Relaxed surfaces of Cu2MnGeSe4 (Pmn21)

Miller indices refer to the conventional cell with roughly a = 8.0 Å, b = 6.9 Å, c = 6.6 Å. A slab's termination, or an adsorbate's site, needn't be the most stable one. Unless it was free, the lattice is the bulk crystal's, which may come from another functional.

A (010) slab (16 Cu, 8 Ge, 8 Mn and 32 Se atoms), relaxed in RPBE:
64
Lattice="10.5323 0 0 2.061 10.3283 0 0 0 26.0504" pbc="T T F"
Se 2.054 0.581 7.072
Se 5.325 3.263 7.069
Se 8.35 5.745 7.072
Se 11.622 8.427 7.069
Cu 6.649 1.484 7.875
Cu 9.84 4.1 7.87
Cu 2.413 6.648 7.875
Cu 5.604 9.264 7.87
Se 9.01 1.857 8.136
Se 4.775 7.021 8.136
Ge 6.351 5.095 8.315
Ge 2.115 10.259 8.315
Mn 3.294 2.406 8.377
Se 1.614 4.455 8.442
Mn 9.591 7.57 8.377
Se 7.91 9.619 8.442
Mn 8.459 2.527 10.547
Mn 4.223 7.691 10.547
Se 6.83 4.512 10.664
Se 2.595 9.676 10.664
Se 3.755 1.839 10.827
Ge 1.084 5.096 10.76
Se 10.052 7.003 10.827
Ge 7.381 10.26 10.76
Cu 1.591 1.254 11.814
Cu 4.754 3.846 11.812
Cu 7.888 6.418 11.814
Cu 11.05 9.01 11.812
Se 7.4 0.562 11.909
Se 10.592 3.179 11.91
Se 3.165 5.726 11.909
Se 6.356 8.344 11.91
Se 2.134 0.562 14.142
Se 5.326 3.179 14.141
Se 8.431 5.726 14.142
Se 11.622 8.344 14.141
Cu 6.858 1.254 14.236
Cu 10.02 3.846 14.238
Cu 2.622 6.418 14.236
Cu 5.784 9.01 14.238
Se 9.021 1.839 15.223
Se 4.786 7.003 15.223
Ge 6.35 5.096 15.29
Ge 2.114 10.26 15.29
Se 1.564 4.512 15.387
Se 7.861 9.676 15.387
Mn 3.193 2.527 15.503
Mn 9.489 7.691 15.503
Se 6.88 4.455 17.608
Se 2.644 9.619 17.608
Mn 8.56 2.406 17.673
Ge 1.085 5.095 17.736
Mn 4.325 7.57 17.673
Ge 7.382 10.259 17.736
Se 3.744 1.857 17.914
Se 10.041 7.021 17.914
Cu 1.383 1.484 18.176
Cu 4.574 4.1 18.181
Cu 7.679 6.648 18.176
Cu 10.87 9.264 18.181
Se 7.32 0.581 18.978
Se 10.591 3.263 18.981
Se 3.084 5.745 18.978
Se 6.356 8.427 18.981

A (010) slab with O added as an adsorbate (16 Cu, 8 Ge, 8 Mn, 1 O and 32 Se atoms, net moment 0.9 μB), relaxed in RPBE with the first 32 atoms held:
65
Lattice="2.061 10.3283 0 -10.5323 0 0 0 0 26.0504" pbc="T T F"
Se -8.479 0.581 5.822
Se -5.207 3.263 5.819
Se -2.182 5.745 5.822
Se 1.09 8.427 5.819
Cu -3.883 1.484 6.625
Cu -0.692 4.1 6.62
Cu -8.119 6.648 6.625
Cu -4.928 9.264 6.62
Se -1.522 1.857 6.886
Se -5.758 7.021 6.886
Mn -7.238 2.406 7.127
Ge -4.181 5.095 7.065
Mn -0.942 7.57 7.127
Ge -8.417 10.259 7.065
Se -8.919 4.455 7.192
Se -2.622 9.619 7.192
Mn -2.073 2.527 9.297
Mn -6.309 7.691 9.297
Se -3.702 4.512 9.414
Se -7.938 9.676 9.414
Ge -9.448 5.096 9.51
Ge -3.152 10.26 9.51
Se -6.777 1.839 9.577
Se -0.481 7.003 9.577
Cu -8.941 1.254 10.564
Cu -5.779 3.846 10.562
Cu -2.644 6.418 10.564
Cu 0.518 9.01 10.562
Se -3.132 0.562 10.659
Se 0.059 3.179 10.66
Se -7.368 5.726 10.659
Se -4.176 8.344 10.66
Se -5.091 2.996 12.705
Se -2.278 5.712 12.924
Se 1.119 8.408 12.885
Se -8.306 0.749 12.959
Cu -3.611 1.096 13.035
Cu -0.658 3.924 12.974
Cu -7.952 6.441 13.034
Cu -4.774 9.105 12.995
Se -5.783 7.107 13.948
Se -1.503 1.848 14
Ge -8.347 10.321 14.046
Se -9.093 4.528 14.095
Ge -4.564 4.918 14.219
Mn -1.051 7.578 14.159
Se -2.667 9.597 14.18
Mn -7.089 2.867 14.275
O -6.214 4.282 15.005
Mn -6.253 7.517 16.428
Se -7.888 9.613 16.371
Mn -1.988 2.373 16.467
Se -3.585 4.419 16.51
Ge -9.452 5.091 16.491
Ge -3.193 10.21 16.527
Se -0.486 7.027 16.612
Se -6.783 1.798 16.701
Cu 0.344 9.266 16.935
Cu -9.115 1.457 16.987
Cu -2.812 6.617 16.988
Cu -5.952 4.221 17.074
Se 0.069 3.241 17.74
Se -3.237 0.53 17.758
Se -4.201 8.357 17.751
Se -7.538 5.79 17.854

A (010) slab with O added as an adsorbate (16 Cu, 8 Ge, 8 Mn, 1 O and 32 Se atoms, net moment 1.8 μB), relaxed in RPBE with the first 32 atoms held:
65
Lattice="2.061 10.3283 0 -10.5323 0 0 0 0 26.0504" pbc="T T F"
Se -8.479 0.581 5.822
Se -5.207 3.263 5.819
Se -2.182 5.745 5.822
Se 1.09 8.427 5.819
Cu -3.883 1.484 6.625
Cu -0.692 4.1 6.62
Cu -8.119 6.648 6.625
Cu -4.928 9.264 6.62
Se -1.522 1.857 6.886
Se -5.758 7.021 6.886
Mn -7.238 2.406 7.127
Ge -4.181 5.095 7.065
Mn -0.942 7.57 7.127
Ge -8.417 10.259 7.065
Se -8.919 4.455 7.192
Se -2.622 9.619 7.192
Mn -2.073 2.527 9.297
Mn -6.309 7.691 9.297
Se -3.702 4.512 9.414
Se -7.938 9.676 9.414
Ge -9.448 5.096 9.51
Ge -3.152 10.26 9.51
Se -6.777 1.839 9.577
Se -0.481 7.003 9.577
Cu -8.941 1.254 10.564
Cu -5.779 3.846 10.562
Cu -2.644 6.418 10.564
Cu 0.518 9.01 10.562
Se -3.132 0.562 10.659
Se 0.059 3.179 10.66
Se -7.368 5.726 10.659
Se -4.176 8.344 10.66
Se -5.177 3.142 12.848
Se -2.073 5.685 12.847
Se -8.435 0.571 12.905
Se 1.086 8.381 12.903
Cu -7.934 6.441 12.976
Cu -4.765 9.037 12.98
Cu -3.551 1.278 13.051
Cu -0.559 3.727 13.052
Ge -4.179 5.09 13.943
Se -5.742 6.996 13.911
Se -8.943 4.478 14.075
Se -2.643 9.645 14.077
Ge -8.451 10.298 14.115
Mn -7.299 2.504 14.231
Mn -1.034 7.643 14.223
Se -1.544 1.878 14.327
Se -3.666 4.469 16.231
Se -7.79 9.495 16.346
Ge -9.399 4.996 16.428
Mn -6.1 7.442 16.392
Ge -3.06 10.194 16.431
Se -6.65 1.824 16.632
Se -0.492 6.879 16.619
Cu -8.964 1.335 16.858
Cu -5.923 4.118 16.904
Cu -2.886 6.615 16.901
Cu 0.443 9.05 16.862
Mn -2.082 2.538 17.064
Se -3.095 0.319 17.72
Se 0.295 3.099 17.718
Se -7.453 5.697 17.717
Se -4.129 8.424 17.724
O -2.6 3.182 18.48

A (010) slab with O added as an adsorbate (16 Cu, 8 Ge, 8 Mn, 1 O and 32 Se atoms), relaxed in RPBE with the first 32 atoms held:
65
Lattice="2.061 10.3283 0 -10.5323 0 0 0 0 26.0504" pbc="T T F"
Se -8.479 0.581 5.822
Se -5.207 3.263 5.819
Se -2.182 5.745 5.822
Se 1.09 8.427 5.819
Cu -3.883 1.484 6.625
Cu -0.692 4.1 6.62
Cu -8.119 6.648 6.625
Cu -4.928 9.264 6.62
Se -1.522 1.857 6.886
Se -5.758 7.021 6.886
Mn -7.238 2.406 7.127
Ge -4.181 5.095 7.065
Mn -0.942 7.57 7.127
Ge -8.417 10.259 7.065
Se -8.919 4.455 7.192
Se -2.622 9.619 7.192
Mn -2.073 2.527 9.297
Mn -6.309 7.691 9.297
Se -3.702 4.512 9.414
Se -7.938 9.676 9.414
Ge -9.448 5.096 9.51
Ge -3.152 10.26 9.51
Se -6.777 1.839 9.577
Se -0.481 7.003 9.577
Cu -8.941 1.254 10.564
Cu -5.779 3.846 10.562
Cu -2.644 6.418 10.564
Cu 0.518 9.01 10.562
Se -3.132 0.562 10.659
Se 0.059 3.179 10.66
Se -7.368 5.726 10.659
Se -4.176 8.344 10.66
Se -8.401 0.571 12.907
Se -5.201 3.175 12.884
Se -2.086 5.71 12.871
Se 1.092 8.348 12.893
Cu -3.661 1.258 12.99
Cu -0.518 3.809 13.005
Cu -7.921 6.413 12.983
Cu -4.738 9.032 12.982
Se -5.742 7.008 13.923
Ge -4.175 5.105 14.007
Ge -8.433 10.275 14.046
Se -1.528 1.842 14.065
Se -8.944 4.487 14.13
Mn -1.044 7.671 14.23
Se -2.66 9.664 14.15
Mn -7.307 2.512 14.28
Se -3.666 4.464 16.301
Mn -6.246 7.593 16.347
Se -7.929 9.638 16.373
Mn -1.803 2.602 16.517
Ge -9.359 5.084 16.48
Ge -3.199 10.154 16.517
Se -0.489 6.942 16.627
Se -6.75 1.824 16.696
Cu -5.955 4.08 16.913
Cu -2.863 6.624 16.909
Cu -9.116 1.472 16.951
Cu 0.348 9.132 17.006
Se -7.384 5.779 17.707
Se -4.245 8.34 17.739
Se 0.246 3.322 17.825
O -2.783 1.785 17.974
Se -3.325 0.099 18.117

A (010) slab with O added as an adsorbate (16 Cu, 8 Ge, 8 Mn, 1 O and 32 Se atoms, net moment 0.5 μB), relaxed in RPBE with the first 32 atoms held:
65
Lattice="2.061 10.3283 0 -10.5323 0 0 0 0 26.0504" pbc="T T F"
Se -8.479 0.581 5.822
Se -5.207 3.263 5.819
Se -2.182 5.745 5.822
Se 1.09 8.427 5.819
Cu -3.883 1.484 6.625
Cu -0.692 4.1 6.62
Cu -8.119 6.648 6.625
Cu -4.928 9.264 6.62
Se -1.522 1.857 6.886
Se -5.758 7.021 6.886
Mn -7.238 2.406 7.127
Ge -4.181 5.095 7.065
Mn -0.942 7.57 7.127
Ge -8.417 10.259 7.065
Se -8.919 4.455 7.192
Se -2.622 9.619 7.192
Mn -2.073 2.527 9.297
Mn -6.309 7.691 9.297
Se -3.702 4.512 9.414
Se -7.938 9.676 9.414
Ge -9.448 5.096 9.51
Ge -3.152 10.26 9.51
Se -6.777 1.839 9.577
Se -0.481 7.003 9.577
Cu -8.941 1.254 10.564
Cu -5.779 3.846 10.562
Cu -2.644 6.418 10.564
Cu 0.518 9.01 10.562
Se -3.132 0.562 10.659
Se 0.059 3.179 10.66
Se -7.368 5.726 10.659
Se -4.176 8.344 10.66
Se -8.38 0.554 12.897
Se -5.216 3.197 12.875
Se -2.113 5.742 12.878
Se 1.097 8.324 12.893
Cu -3.678 1.268 12.97
Cu -0.526 3.852 12.972
Cu -7.848 6.435 13.009
Cu -4.781 8.952 13.009
Se -1.474 1.793 13.911
Ge -4.184 5.101 14.031
Ge -8.382 10.216 14.041
Se -9.024 4.562 14.133
Se -2.714 9.742 14.131
Mn -7.383 2.587 14.214
Se -5.755 7.012 14.157
Mn -1.093 7.752 14.212
Se -3.537 4.299 16.25
Mn -1.92 2.335 16.334
Se -7.85 9.558 16.4
Ge -5.17 0.158 16.454
Ge 0.847 5.093 16.453
Se -0.796 6.999 16.644
Se -6.722 2.137 16.655
Mn -6.174 7.522 16.755
Cu -9.032 1.461 16.882
Cu 0.317 9.133 16.874
Cu -5.934 4.434 17.097
Cu -3.203 6.673 17.092
O -5.131 6.241 17.513
Se -3.117 0.576 17.69
Se 0.037 3.162 17.692
Se -7.823 5.832 17.786
Se -4.193 8.8 17.786

A (010) slab with O added as an adsorbate (16 Cu, 8 Ge, 8 Mn, 1 O and 32 Se atoms), relaxed in RPBE with the first 32 atoms held:
65
Lattice="2.061 10.3283 0 -10.5323 0 0 0 0 26.0504" pbc="T T F"
Se -8.479 0.581 5.822
Se -5.207 3.263 5.819
Se -2.182 5.745 5.822
Se 1.09 8.427 5.819
Cu -3.883 1.484 6.625
Cu -0.692 4.1 6.62
Cu -8.119 6.648 6.625
Cu -4.928 9.264 6.62
Se -1.522 1.857 6.886
Se -5.758 7.021 6.886
Mn -7.238 2.406 7.127
Ge -4.181 5.095 7.065
Mn -0.942 7.57 7.127
Ge -8.417 10.259 7.065
Se -8.919 4.455 7.192
Se -2.622 9.619 7.192
Mn -2.073 2.527 9.297
Mn -6.309 7.691 9.297
Se -3.702 4.512 9.414
Se -7.938 9.676 9.414
Ge -9.448 5.096 9.51
Ge -3.152 10.26 9.51
Se -6.777 1.839 9.577
Se -0.481 7.003 9.577
Cu -8.941 1.254 10.564
Cu -5.779 3.846 10.562
Cu -2.644 6.418 10.564
Cu 0.518 9.01 10.562
Se -3.132 0.562 10.659
Se 0.059 3.179 10.66
Se -7.368 5.726 10.659
Se -4.176 8.344 10.66
Se -8.394 0.559 12.895
Se -5.206 3.179 12.896
Se -2.104 5.728 12.887
Se 1.095 8.345 12.887
Cu -3.686 1.241 12.991
Cu -0.538 3.836 12.974
Cu -7.931 6.403 12.978
Cu -4.765 8.99 13.008
Se -1.521 1.838 13.977
Se -5.767 6.98 13.996
Ge -8.423 10.272 14.025
Se -8.985 4.492 14.125
Ge -4.171 5.088 14.05
Se -2.677 9.666 14.149
Mn -1.039 7.695 14.239
Mn -7.336 2.53 14.262
Mn -1.907 2.402 16.446
Se -3.601 4.442 16.356
Mn -6.101 7.851 16.363
Se -7.937 9.663 16.364
Ge -9.47 5.106 16.472
Ge -3.113 10.257 16.512
Se -0.541 7.018 16.647
Se -6.834 1.788 16.673
Cu -5.863 3.901 16.918
Cu 0.289 9.234 16.947
Cu -9.232 1.517 16.972
Cu -2.906 6.652 16.965
Se -7.205 5.775 17.52
Se -3.188 0.614 17.75
Se 0.052 3.321 17.801
Se -4.132 8.467 17.813
O -7.42 5.979 19.185

A (010) slab with O2H added as an adsorbate (16 Cu, 8 Ge, 1 H, 8 Mn, 2 O and 32 Se atoms, net moment 1 μB), relaxed in RPBE with the first 32 atoms held:
67
Lattice="2.061 10.3283 0 -10.5323 0 0 0 0 26.0504" pbc="T T F"
Se -8.479 0.581 5.822
Se -5.207 3.263 5.819
Se -2.182 5.745 5.822
Se 1.09 8.427 5.819
Cu -3.883 1.484 6.625
Cu -0.692 4.1 6.62
Cu -8.119 6.648 6.625
Cu -4.928 9.264 6.62
Se -1.522 1.857 6.886
Se -5.758 7.021 6.886
Mn -7.238 2.406 7.127
Ge -4.181 5.095 7.065
Mn -0.942 7.57 7.127
Ge -8.417 10.259 7.065
Se -8.919 4.455 7.192
Se -2.622 9.619 7.192
Mn -2.073 2.527 9.297
Mn -6.309 7.691 9.297
Se -3.702 4.512 9.414
Se -7.938 9.676 9.414
Ge -9.448 5.096 9.51
Ge -3.152 10.26 9.51
Se -6.777 1.839 9.577
Se -0.481 7.003 9.577
Cu -8.941 1.254 10.564
Cu -5.779 3.846 10.562
Cu -2.644 6.418 10.564
Cu 0.518 9.01 10.562
Se -3.132 0.562 10.659
Se 0.059 3.179 10.66
Se -7.368 5.726 10.659
Se -4.176 8.344 10.66
Se -5.177 3.139 12.845
Se -2.064 5.69 12.846
Se -8.438 0.574 12.908
Se 1.092 8.389 12.906
Cu -3.57 1.263 13.045
Cu -7.924 6.454 12.964
Cu -4.778 9.032 12.968
Cu -0.541 3.747 13.052
Ge -4.172 5.087 13.916
Se -5.732 6.988 13.919
Se -8.92 4.482 14.065
Se -2.652 9.632 14.067
Ge -8.438 10.289 14.14
Mn -7.292 2.497 14.24
Mn -1.027 7.649 14.227
Se -1.558 1.895 14.318
Se -3.682 4.472 16.209
Ge -9.361 5.023 16.406
Mn -6.097 7.453 16.399
Se -7.788 9.491 16.371
Ge -3.074 10.165 16.417
Se -6.643 1.801 16.629
Se -0.469 6.877 16.614
Cu -8.946 1.317 16.859
Mn -2.072 2.536 16.885
Cu -5.935 4.093 16.889
Cu -2.851 6.595 16.914
Cu 0.444 9.048 16.855
Se -3.11 0.337 17.649
Se 0.295 3.117 17.63
Se -7.425 5.704 17.716
Se -4.123 8.395 17.723
O -2.638 2.945 18.648
O -2.351 4.297 19.099
H -1.429 4.199 19.425

A (010) slab with O2H added as an adsorbate (16 Cu, 8 Ge, 1 H, 8 Mn, 2 O and 32 Se atoms, net moment 0.9 μB), relaxed in RPBE with the first 32 atoms held:
67
Lattice="2.061 10.3283 0 -10.5323 0 0 0 0 26.0504" pbc="T T F"
Se -8.479 0.581 5.822
Se -5.207 3.263 5.819
Se -2.182 5.745 5.822
Se 1.09 8.427 5.819
Cu -3.883 1.484 6.625
Cu -0.692 4.1 6.62
Cu -8.119 6.648 6.625
Cu -4.928 9.264 6.62
Se -1.522 1.857 6.886
Se -5.758 7.021 6.886
Mn -7.238 2.406 7.127
Ge -4.181 5.095 7.065
Mn -0.942 7.57 7.127
Ge -8.417 10.259 7.065
Se -8.919 4.455 7.192
Se -2.622 9.619 7.192
Mn -2.073 2.527 9.297
Mn -6.309 7.691 9.297
Se -3.702 4.512 9.414
Se -7.938 9.676 9.414
Ge -9.448 5.096 9.51
Ge -3.152 10.26 9.51
Se -6.777 1.839 9.577
Se -0.481 7.003 9.577
Cu -8.941 1.254 10.564
Cu -5.779 3.846 10.562
Cu -2.644 6.418 10.564
Cu 0.518 9.01 10.562
Se -3.132 0.562 10.659
Se 0.059 3.179 10.66
Se -7.368 5.726 10.659
Se -4.176 8.344 10.66
Se -8.405 0.543 12.881
Se -5.198 3.181 12.882
Se -2.114 5.722 12.905
Se 1.087 8.346 12.897
Cu -3.671 1.25 12.991
Cu -0.513 3.85 12.993
Cu -7.916 6.421 12.985
Cu -4.745 8.999 12.993
Se -1.51 1.843 13.975
Se -5.755 7.001 13.979
Ge -8.419 10.262 14.047
Se -8.957 4.508 14.128
Ge -4.199 5.092 14.06
Se -2.668 9.671 14.135
Mn -7.338 2.514 14.204
Mn -1.044 7.684 14.26
Mn -1.991 2.451 16.419
Se -3.714 4.456 16.381
Mn -6.214 7.609 16.421
Se -7.876 9.647 16.371
Ge -9.414 5.087 16.481
Ge -3.14 10.26 16.483
Se -6.718 1.891 16.589
Se -0.475 7.006 16.67
Cu -9.05 1.503 16.909
Cu -2.842 6.626 16.913
Cu 0.344 9.247 16.916
Se -3.192 0.577 17.707
Se 0.09 3.247 17.703
Cu -5.805 3.992 17.668
Se -7.443 5.8 17.728
Se -4.154 8.422 17.718
O -5.644 3.382 19.487
O -5.267 4.39 20.414
H -5.768 4.114 21.209

A (010) slab with O2H added as an adsorbate (16 Cu, 8 Ge, 1 H, 8 Mn, 2 O and 32 Se atoms, net moment 1 μB), relaxed in RPBE with the first 32 atoms held:
67
Lattice="2.061 10.3283 0 -10.5323 0 0 0 0 26.0504" pbc="T T F"
Se -8.479 0.581 5.822
Se -5.207 3.263 5.819
Se -2.182 5.745 5.822
Se 1.09 8.427 5.819
Cu -3.883 1.484 6.625
Cu -0.692 4.1 6.62
Cu -8.119 6.648 6.625
Cu -4.928 9.264 6.62
Se -1.522 1.857 6.886
Se -5.758 7.021 6.886
Mn -7.238 2.406 7.127
Ge -4.181 5.095 7.065
Mn -0.942 7.57 7.127
Ge -8.417 10.259 7.065
Se -8.919 4.455 7.192
Se -2.622 9.619 7.192
Mn -2.073 2.527 9.297
Mn -6.309 7.691 9.297
Se -3.702 4.512 9.414
Se -7.938 9.676 9.414
Ge -9.448 5.096 9.51
Ge -3.152 10.26 9.51
Se -6.777 1.839 9.577
Se -0.481 7.003 9.577
Cu -8.941 1.254 10.564
Cu -5.779 3.846 10.562
Cu -2.644 6.418 10.564
Cu 0.518 9.01 10.562
Se -3.132 0.562 10.659
Se 0.059 3.179 10.66
Se -7.368 5.726 10.659
Se -4.176 8.344 10.66
Se -8.441 0.568 12.902
Se -5.173 3.167 12.874
Se -2.097 5.689 12.874
Se 1.092 8.387 12.9
Cu -3.571 1.304 13.034
Cu -0.582 3.754 13.035
Cu -7.906 6.468 12.959
Cu -4.8 9.015 12.959
Se -5.724 6.975 13.928
Se -8.951 4.514 14.01
Se -2.681 9.661 14.012
Ge -4.148 5.052 14.066
Ge -8.457 10.308 14.1
Mn -7.324 2.538 14.192
Mn -1.059 7.677 14.187
Se -1.546 1.885 14.337
Ge -9.333 5.151 16.326
Mn -6.222 7.585 16.334
Ge -3.253 10.159 16.323
Se -3.573 4.346 16.363
Se -7.894 9.625 16.397
Se -6.807 1.809 16.586
Se -0.456 6.998 16.572
Cu -5.9 4.032 16.848
Cu -9.187 1.505 16.922
Cu -2.817 6.562 16.868
Cu 0.33 9.244 16.899
Mn -1.825 2.227 17.043
Se -7.361 5.727 17.619
Se -4.181 8.338 17.631
Se -3.402 0.37 17.679
Se 0.274 3.431 17.723
O -1.654 2.002 18.955
O -2.571 2.972 19.526
H -3.346 2.401 19.716

A (010) slab (16 Cu, 8 Ge, 8 Mn and 32 Se atoms), relaxed in RPBE with the first 32 atoms held:
64
Lattice="2.061 10.3283 0 -10.5323 0 0 0 0 26.0504" pbc="T T F"
Se -8.479 0.581 5.822
Se -5.207 3.263 5.819
Se -2.182 5.745 5.822
Se 1.09 8.427 5.819
Cu -3.883 1.484 6.625
Cu -0.692 4.1 6.62
Cu -8.119 6.648 6.625
Cu -4.928 9.264 6.62
Se -1.522 1.857 6.886
Se -5.758 7.021 6.886
Mn -7.238 2.406 7.127
Ge -4.181 5.095 7.065
Mn -0.942 7.57 7.127
Ge -8.417 10.259 7.065
Se -8.919 4.455 7.192
Se -2.622 9.619 7.192
Mn -2.073 2.527 9.297
Mn -6.309 7.691 9.297
Se -3.702 4.512 9.414
Se -7.938 9.676 9.414
Ge -9.448 5.096 9.51
Ge -3.152 10.26 9.51
Se -6.777 1.839 9.577
Se -0.481 7.003 9.577
Cu -8.941 1.254 10.564
Cu -5.779 3.846 10.562
Cu -2.644 6.418 10.564
Cu 0.518 9.01 10.562
Se -3.132 0.562 10.659
Se 0.059 3.179 10.66
Se -7.368 5.726 10.659
Se -4.176 8.344 10.66
Se -8.399 0.565 12.892
Se -5.207 3.18 12.892
Se -2.101 5.727 12.893
Se 1.087 8.345 12.891
Cu -3.671 1.256 12.985
Cu -0.517 3.842 12.987
Cu -7.912 6.423 12.985
Cu -4.754 9.012 12.987
Se -1.512 1.839 13.983
Ge -4.182 5.097 14.038
Se -5.747 7.003 13.973
Ge -8.419 10.261 14.036
Se -8.975 4.518 14.136
Se -2.677 9.683 14.137
Mn -7.344 2.535 14.252
Mn -1.049 7.698 14.253
Mn -1.973 2.407 16.438
Se -3.657 4.459 16.355
Mn -6.21 7.572 16.423
Se -7.893 9.622 16.355
Ge -9.453 5.1 16.486
Ge -3.155 10.266 16.486
Se -6.799 1.861 16.664
Se -0.498 7.027 16.665
Cu -9.164 1.492 16.921
Cu -5.965 4.101 16.922
Cu -2.861 6.656 16.918
Cu 0.33 9.271 16.926
Se -3.22 0.582 17.738
Se 0.058 3.273 17.742
Se -7.453 5.747 17.726
Se -4.181 8.434 17.731
